Relaxed structures: amorphous Al36Hf24Ti22Ta18 oxide

A learned potential made each cell by melting and quenching, and DFT then relaxed it at 0 K.

A cell of the glass, with its volume free (Al12Hf8O65Ta6Ti8), relaxed in r2SCAN+rVV10:
99
Lattice="10.7227 0 0 0 10.7227 0 0 0 10.7227" pbc="T T T"
O 1.632 1.696 0.018
Al 1.823 5.905 0.189
O 10.529 9.33 0.436
O 7.228 2.582 0.521
Al 0.774 3.152 0.557
Hf 5.464 8.452 0.842
O 5.054 10.429 0.788
O 9.848 1.006 1.013
Ta 5.683 1.436 1.004
Ti 4.578 4.947 1.043
O 3.251 6.032 1.135
O 4.324 2.877 1.293
O 0.513 5.811 1.29
Hf 7.973 6.235 1.335
O 5.816 6.352 1.29
Ta 8.791 9.868 1.293
Ti 8.943 2.637 1.519
O 7.548 8.394 1.529
O 7.355 0.413 1.833
O 8.818 4.49 1.889
O 0.241 3.245 2.218
O 4.81 8.148 2.835
Ta 10.676 5.118 2.943
O 5.581 1.591 3.021
O 4.653 4.832 2.978
O 9.474 9.882 3.018
O 9.472 6.652 3.051
O 8.28 2.425 3.276
O 7.138 6.168 3.281
Al 5.406 6.485 3.289
Al 7.191 1.05 3.472
O 3.013 2.125 3.542
Ti 4.544 3.1 3.707
O 2.674 10.193 3.689
O 1.206 5.748 4.114
Al 3.769 8.892 4.08
Ti 8.337 6.757 4.625
O 0.036 0.956 4.749
Ta 2.016 0.961 4.651
O 6.262 3.507 4.665
Al 8.03 3.615 4.711
O 9.837 4.07 4.664
O 3.001 7.489 4.786
O 7.486 0.208 4.911
O 8.114 8.412 5.042
Hf 9.519 9.895 4.999
O 5.356 6.503 5.052
O 4.009 3.571 5.434
O 0.427 8.914 5.402
Al 10.391 2.533 5.539
O 1.483 2.852 5.453
O 4.629 9.174 5.633
O 7.812 5.19 5.739
O 9.93 6.629 5.748
Hf 1.28 7.162 5.719
O 8.487 2.4 5.942
Hf 5.561 4.841 6.114
O 2.808 0.516 6.252
Al 4.208 7.355 6.276
O 5.477 1.212 6.477
Ti 7.234 1.022 6.614
Ti 2.485 4.053 6.562
Ti 9.882 5.063 6.683
O 3.685 5.538 6.75
Al 4.374 10.567 6.686
O 9.161 0.087 6.838
O 1.061 5.372 6.854
O 10.483 3.201 7.217
O 2.608 7.862 7.291
O 5.596 7.199 7.495
O 6.917 10.277 7.798
O 2.855 3.022 8.008
O 6.331 4.62 8
O 7.962 8.102 7.956
O 9.039 5.229 8.228
Al 6.078 8.751 8.236
O 4.397 9.633 8.252
Ta 8.877 9.776 8.425
O 7.513 2.306 8.485
O 10.37 8.659 8.533
Hf 9.453 2.533 8.733
Hf 7.367 6.352 8.757
Ta 2.774 8.682 9.043
O 10.145 0.72 9.107
Ti 6.391 3.524 9.51
O 1.806 10.116 9.59
O 5.175 1.877 9.832
O 1.426 7.231 9.849
O 6.339 7.903 9.841
Hf 3.281 2.722 9.867
O 4.627 4.337 9.969
Al 10.493 7.853 10.084
O 8.141 10.08 10.146
O 7.206 5.008 10.363
O 9.035 6.94 10.447
Al 0.486 0.27 10.499
O 9.93 3.29 10.477
O 1.947 4.2 10.475
O 3.809 8.16 10.468

A cell of the glass, with its volume free (Al12Hf8O63Ta6Ti7), relaxed in r2SCAN+rVV10:
96
Lattice="10.4252 0 0 0 10.4252 0 0 0 10.4252" pbc="T T T"
O 4.389 6.34 0.183
O 10.416 2.028 0.436
O 10.216 7.39 0.478
Al 8.927 6.152 0.722
O 4.775 0.432 0.929
O 1.172 9.598 0.942
O 8.082 2.492 0.981
O 2.158 5.638 0.99
Al 6.065 5.443 1.089
Al 8.035 9.504 1.092
Ti 6.095 1.953 1.213
Ti 3.156 9.854 1.26
O 9.859 4.744 1.39
O 7.462 6.412 1.56
O 7.115 0.288 1.936
O 6.072 3.803 1.872
Al 3.508 6.515 1.9
Al 0.309 8.411 1.946
O 3.155 8.223 1.998
Ta 9.771 2.736 2.225
Ti 0.947 5.327 2.325
O 9.117 9.056 2.405
O 5.104 6.146 2.506
O 2.745 0.577 2.638
O 10.161 1.118 3.028
O 0.472 6.938 2.993
O 5.763 1.815 3.173
O 0.915 3.645 3.165
O 2.67 5.51 3.316
O 8.494 3.363 3.433
O 5.811 8.779 3.372
Al 6.299 3.549 3.707
O 0.85 9.212 3.673
Ta 6.402 0.086 3.783
Ta 6.058 6.893 4.034
Al 9.634 10.051 3.996
O 6.962 5.213 4.227
Ta 2 0.395 4.348
O 4.616 3.824 4.334
Ta 2.843 3.996 4.535
O 8.055 0.212 4.571
O 2.416 2.17 4.918
Ti 0.446 7.507 4.939
O 9.617 6.121 5.019
O 7.401 7.71 5.142
O 4.724 6.731 5.245
O 3.226 9.793 5.19
O 7.043 2.925 5.331
Hf 8.7 4.37 5.277
O 0.341 0.557 5.466
O 5.581 0.325 5.606
O 9.65 8.808 5.559
O 1.969 7.343 5.753
O 2.727 4.893 6.14
O 10.25 3.6 6.302
Al 3.444 6.583 6.445
Al 4.332 9.844 6.591
Ta 8.344 7.34 6.739
Hf 6.571 1.79 6.816
O 8.011 5.401 6.93
Hf 9.985 10.363 7.171
O 10.141 7.151 7.361
O 3.925 8.166 7.353
O 8.239 1.021 7.692
O 4.751 2.086 7.672
O 3.157 0.082 7.756
O 8.542 9.038 7.8
O 6.745 3.497 7.902
O 6.706 7.421 7.852
Hf 0.613 3.461 8.068
O 4.206 5.857 8.096
O 5.675 9.971 8.052
O 0.177 1.517 8.447
Al 2.533 8.937 8.443
Al 7.809 4.812 8.635
O 0.833 9.591 8.557
O 2.697 3.701 8.71
Hf 4.927 3.851 8.662
O 9.082 3.517 8.937
O 1.868 7.338 8.913
Ti 7.325 9.863 8.905
Hf 5.187 7.58 9.048
O 0.668 5.187 9.063
Al 0.018 6.878 9.078
Hf 4.372 0.801 9.313
O 8.742 6.14 9.395
Hf 2.595 5.579 9.474
O 6.782 1.179 9.725
Ti 8.679 1.905 9.749
O 6.362 5.055 9.743
O 3.804 9.065 9.794
Ti 0.784 0.455 10.085
O 2.496 0.914 10.176
O 8.976 10.348 10.169
O 4.84 2.708 10.277
O 6.874 8.747 10.3

A cell of the glass, with its volume free (Al12Hf8O63Ta6Ti7), relaxed in r2SCAN+rVV10:
96
Lattice="10.5254 0 0 0 10.5254 0 0 0 10.5254" pbc="T T T"
Ta 5.464 10.225 0.073
Ta 3.692 4.721 0.177
O 7.564 6.688 0.235
O 1.775 0.868 0.253
O 7.133 3.548 0.322
O 2.149 5.969 0.403
Ta 10.471 10.316 0.406
O 5.065 5.858 0.485
Hf 0.354 4.827 0.852
O 1.231 8.737 0.931
O 10.002 2.942 0.975
O 5.133 8.325 0.995
O 9.15 9.034 1.106
Ti 8.815 6.99 1.416
O 4.14 0.111 1.484
O 8.983 5.128 1.832
O 6.726 10.419 1.832
Al 2.471 0.506 1.878
O 3.592 4.13 1.874
O 0.063 0.623 2.1
Ti 7.426 4.091 2.106
O 0.21 6.673 2.351
Al 8.008 9.408 2.398
Al 0.328 2.378 2.497
O 1.034 4.193 2.62
Hf 4.284 8.786 2.729
O 2.132 1.973 2.772
O 7.835 7.708 2.84
O 7.772 2.549 2.896
Ti 1.253 8.091 2.908
O 2.383 9.658 2.977
O 6.465 5.128 3.159
O 2.863 7.277 3.231
O 5.084 2.433 3.286
Hf 6.555 1.127 3.53
Ta 3.448 3.186 3.659
O 8.293 10.325 3.894
O 5.201 7.425 4.028
O 5.119 10.073 3.983
O 10.119 2.806 4.053
O 0.025 8.655 4.196
Hf 0.03 4.985 4.255
O 3.562 4.86 4.472
Al 3.783 6.536 4.592
Hf 6.984 6.46 4.593
O 8.803 5.637 4.658
O 1.192 6.382 5.126
Ta 9.288 9.392 5.293
O 3.213 2.411 5.351
O 7.745 8.242 5.544
O 6.342 0.986 5.566
Al 5.173 10.223 5.702
Ti 9.791 2.425 5.83
O 10.028 0.538 5.978
O 8.113 2.737 6.013
O 0.372 3.985 6.087
O 5.912 5.717 6.182
O 3.613 7.041 6.322
O 3.7 0.067 6.583
O 1.797 8.702 6.678
O 5.562 8.967 6.841
Al 3.632 1.799 6.914
Ta 1.639 6.873 6.904
Al 6.96 1.818 7.057
O 9.416 9.003 7.219
Ti 4.69 5.724 7.519
O 5.237 2.15 7.61
O 2.62 5.154 7.608
O 7.806 0.265 7.674
Hf 7.367 8.631 7.697
O 0.168 5.996 7.823
Hf 3.646 8.871 7.775
O 10.21 2.191 7.874
Ti 9.691 0.338 8.031
Hf 0.952 3.921 8.028
O 2.367 2.264 8.052
O 7.947 6.831 8.165
O 7.463 2.833 8.524
O 4.971 7.186 8.638
O 2.282 7.643 8.811
O 5.015 4.521 8.853
Al 9.289 6.1 8.914
O 0.341 9.898 9.074
Al 5.705 2.843 9.266
O 4.043 10.049 9.33
O 9.658 4.392 9.422
O 6.635 8.929 9.626
Al 2.529 2.105 9.798
O 9.177 0.935 9.986
O 6.173 1.267 10.042
Ti 8.606 2.833 9.957
O 1.683 3.7 10.06
O 4.096 2.756 10.236
O 10.225 6.747 10.331
Al 5.907 7.254 10.277
Al 1.404 7.437 10.273

A cell of the glass, with its volume free (Al12Hf8O65Ta6Ti8), relaxed in r2SCAN+rVV10:
99
Lattice="10.4589 0 0 0 10.4589 0 0 0 10.4589" pbc="T T T"
O 3.241 0.891 0.108
Al 1.446 4.307 0.283
Al 7.216 10.289 0.349
O 7.612 1.513 0.397
O 7.583 4.09 0.374
O 0.608 2.786 0.522
O 4.053 8.564 0.859
Ti 3.854 2.576 1.029
Al 4.521 10.327 1.002
Al 7.917 5.7 1.146
O 10.362 0.274 1.248
O 5.241 3.776 1.381
O 10.392 8.217 1.448
O 1.559 5.485 1.576
O 5.21 1.428 1.699
O 8.973 2.767 1.922
O 6.595 6.47 1.896
O 6.552 9.708 1.854
Ti 6.995 2.641 1.953
O 9.336 5.737 2.112
O 3.87 6.443 2.193
O 2.636 2.684 2.339
Ta 0.421 6.66 2.432
Hf 0.271 2.034 2.457
Hf 5.375 5.219 2.75
Ti 0.312 9.607 2.77
O 4.097 10.058 2.887
O 1.845 8.25 2.987
Ta 3.738 8.021 3.081
O 1.693 0.399 3.161
O 7.011 4.074 3.245
O 7.174 1.464 3.367
O 0.69 3.644 3.632
Ta 6.127 10.39 3.596
O 9.791 0.688 3.695
O 5.517 8.33 3.944
Al 2.455 3.499 3.96
O 4.04 4.22 4.009
O 9.84 8.718 4.155
Ti 3.058 0.516 4.411
O 0.477 6.403 4.369
O 3.472 6.975 4.818
O 7.455 9.688 4.787
O 4.944 1 4.94
Al 7.373 4.743 4.882
O 8.936 3.889 5.021
O 5.787 5.717 4.966
O 8.269 6.385 4.952
O 2.419 2.073 5.131
Al 9.184 10.311 5.126
Ti 0.151 4.703 5.169
O 2.083 4.581 5.442
O 2.94 9.495 5.442
Al 3.937 5.213 5.502
Hf 6.794 7.588 5.478
Hf 10.112 7.695 5.93
O 6.865 3.383 6.136
O 9.074 1.165 6.422
O 0.028 9.719 6.361
O 0.191 3.271 6.531
Ta 3.364 7.937 6.548
Ti 8.833 2.912 6.632
O 5.314 8.626 6.597
Hf 5.379 2.188 6.721
Al 1.995 3.116 6.728
O 3.866 3.562 6.724
O 8.303 8.341 6.725
O 10.285 5.774 6.797
O 1.575 7.531 6.918
O 3.986 6.123 7.099
O 6.554 0.656 7.415
O 7.071 6.229 7.511
Al 0.151 0.55 7.619
O 1.635 1.625 7.743
O 4.033 0.764 7.893
O 1.997 4.493 7.994
Ta 5.393 9.871 8.163
O 8.423 3.513 8.391
O 3.613 8.73 8.45
Ta 0.871 6.159 8.457
O 5.392 3.446 8.559
Ti 3.82 4.629 8.555
O 10.068 7.561 8.655
Hf 8.024 7.749 8.672
Al 2.524 0.618 8.935
Hf 6.888 4.822 8.909
O 1.093 9.998 9.032
O 9.651 1.105 9.083
O 5.994 8.194 9.126
O 2.548 6.567 9.428
O 5.031 5.766 9.571
O 0.128 5.014 9.761
Ti 4.222 7.468 9.81
O 7.971 6.289 9.958
O 8.459 9.366 9.966
O 5.636 10.449 10
Al 10.131 10.083 10.098
Hf 9.135 2.724 10.234
O 3.078 3.798 10.187

A cell of the glass, with its volume free (Al12Hf8O63Ta6Ti7), relaxed in r2SCAN+rVV10:
96
Lattice="10.4238 0 0 0 10.4238 0 0 0 10.4238" pbc="T T T"
O 3.959 4.585 0.002
Hf 4.305 8.052 0.365
Ta 7.201 6.044 0.668
O 8.181 7.981 0.842
O 2.281 8.895 0.877
Hf 2.909 0.865 0.993
O 1.053 5.394 0.984
Hf 6.923 10.189 1.079
Al 9.362 2.891 1.199
O 8.577 4.534 1.326
O 8.74 1.277 1.351
O 3.369 6.58 1.465
O 2.875 2.857 1.551
O 5.667 8.779 1.588
O 5.682 1.134 1.703
O 5.833 5.16 1.826
O 1.088 1.125 1.929
Hf 1.445 7.239 1.897
Ta 3.841 4.593 1.988
Al 9.975 0.302 2.287
O 0.03 8.897 2.313
O 7.526 6.602 2.628
O 10.28 3.368 2.687
Al 1.532 2.827 2.804
O 8.082 9.793 2.758
Al 9.346 4.833 2.913
O 10.08 6.434 2.928
O 3.489 0.514 3.033
Ta 8.871 8 2.954
O 4.87 3.33 3.134
O 2.294 4.599 3.189
Ta 5.234 1.492 3.526
O 4.375 5.797 3.695
O 2.05 7.277 3.76
Ta 6.284 5.511 3.853
O 9.732 0.699 4.049
O 8.044 4.524 4.049
O 7.081 1.868 4.231
O 5.996 10.154 4.279
O 1.676 2.004 4.368
Ti 7.905 0.067 4.689
Al 2.754 0.512 4.768
O 8.858 8.488 4.75
Ta 2.757 5.909 4.852
O 6.591 6.951 4.968
O 4.3 1.363 5.247
O 5.969 4.368 5.394
Ti 0.216 1.611 5.51
O 3.519 9.361 5.478
Hf 7.843 3.149 5.643
O 9.892 3.452 5.672
O 2.008 4.4 5.678
O 1.41 0.266 6.007
Ti 5.169 10.154 6.086
O 8.64 1.175 6.15
O 4.151 6.427 6.203
O 7.177 9.549 6.226
O 1.681 6.808 6.33
O 9.381 6.254 6.381
Hf 7.92 7.564 6.44
Hf 0.466 5.043 6.757
Al 5.464 5.344 6.794
Hf 3.118 8.119 7.136
O 6.147 1 7.344
O 7.219 3.601 7.415
O 0.757 2.014 7.532
O 6.864 6.177 7.524
O 4.954 8.998 7.541
O 3.587 0.782 7.633
Al 1.849 0.605 7.832
Ti 7.777 0.195 7.924
O 8.612 8.718 8.044
O 4.508 4.564 8.052
O 9.589 4.267 8.243
O 1.717 9.199 8.151
Al 7.864 4.906 8.399
O 1.535 5.098 8.634
Al 10.03 2.559 8.711
Ti 4.938 0.579 8.796
O 8.742 1.415 8.753
Al 3.247 5.424 9.008
O 3.431 7.161 8.988
Al 5.255 3.751 9.455
O 6.79 10.183 9.493
O 8.692 6.12 9.611
O 1.78 0.684 9.726
O 4.861 2.105 9.747
Ti 9.235 8.17 9.718
O 6.823 4.454 9.831
Ti 0.151 5.268 9.933
Al 1.266 9.321 9.868
O 0.484 7.378 9.98
O 5.89 6.915 10.162
O 9.977 9.692 10.216
O 4.18 10.027 10.217
O -0.001 3.235 10.283

A cell of the glass, with its volume free (Al12Hf8O63Ta6Ti7), relaxed in r2SCAN+rVV10:
96
Lattice="10.3603 0 0 0 10.3603 0 0 0 10.3603" pbc="T T T"
Ti 1.993 3.759 0.001
O 6.739 3.155 0.056
Al 3.122 6.238 0.207
O 1.37 5.57 0.327
Ta 6.473 4.924 0.534
O 8.423 5.517 0.51
Ti 6.332 9.388 0.514
O 0.685 2.391 0.634
O 4.613 10.239 0.712
Al 9.478 8.694 0.868
O 3.347 2.679 0.991
O 4.568 5.494 1.168
O 9.8 10.337 1.263
Ti 6.742 1.788 1.529
O 7.828 8.351 1.501
O 2.353 0.299 1.626
O 2.869 7.38 1.787
O 5.333 8.153 1.897
O 10.302 7.532 1.978
Al 1.82 1.945 2.09
Ta 3.543 9.307 2.123
O 6.58 0.213 2.389
O 8.253 2.299 2.417
O 5.871 3.26 2.443
O 6.726 5.751 2.416
O 1.828 3.793 2.483
Hf 8.698 6.293 2.455
Ti 9.441 0.845 2.739
Ti 3.93 3.692 2.676
Al 5.026 6.45 2.742
Al 1.461 7.384 2.884
O 9.306 4.612 3.334
O 0.657 1.414 3.454
Hf 6.762 8.82 3.472
O 3.552 2.263 3.704
O 4.217 5.119 3.666
O 2.116 8.828 3.659
O 4.43 9.86 3.692
Al 0.701 4.369 3.76
O 8.7 10.009 3.861
O 1.187 6.072 4.008
O 8.137 7.341 4.062
Hf 7.415 3.498 4.152
O 5.396 7.389 4.259
O 5.971 2.434 4.987
O 8.614 2.114 5.069
O 1.001 3.31 5.109
O 6.815 9.631 5.293
Al 0.871 1.54 5.431
O 3.144 7.04 5.405
Hf 3.271 9.248 5.352
O 2.45 0.731 5.47
Ta 4.268 1.792 5.502
O 7.432 4.942 5.519
O 10.299 7.822 5.689
Ta 8.364 0.383 5.774
Al 4.917 6.785 5.897
Hf 8.559 6.732 5.995
O 10.2 0.092 6.074
O 10.14 5.326 6.057
Ta 1.391 6.636 6.074
O 4.755 0.158 6.303
O 6.599 7.149 6.6
O 3.773 2.894 6.839
Al 0.637 3.944 6.828
O 2.124 4.976 6.872
O 4.88 5.319 6.885
O 4.466 8.252 6.978
O 1.96 8.641 6.958
O 0.469 2.209 7.144
O 8.435 8.74 7.062
Hf 6.323 9.13 7.291
O 7.335 0.678 7.412
Ti 6.73 5.05 7.491
Al 3.593 4.423 7.665
Hf 10.338 8.85 7.743
O 6.817 3.378 7.774
O 8.457 5.823 7.963
O 0.676 6.872 7.97
Al 3.244 8.59 8.249
Al 6.997 1.915 8.847
O 0.369 4.103 8.77
O 3.215 10.21 8.763
O 0.361 0.051 8.893
O 5.182 1.686 9.007
Ta 0.198 1.888 9.079
O 8.771 2.133 9.123
O 2.279 2.372 9.077
O 6.252 8.736 9.248
O 6.15 5.645 9.279
O 3.346 4.721 9.385
Hf 9.944 5.904 9.378
O 3.302 7.519 9.507
O 9.687 8.019 9.646
Ti 3.707 1.208 9.753
O 7.103 0.664 10.358
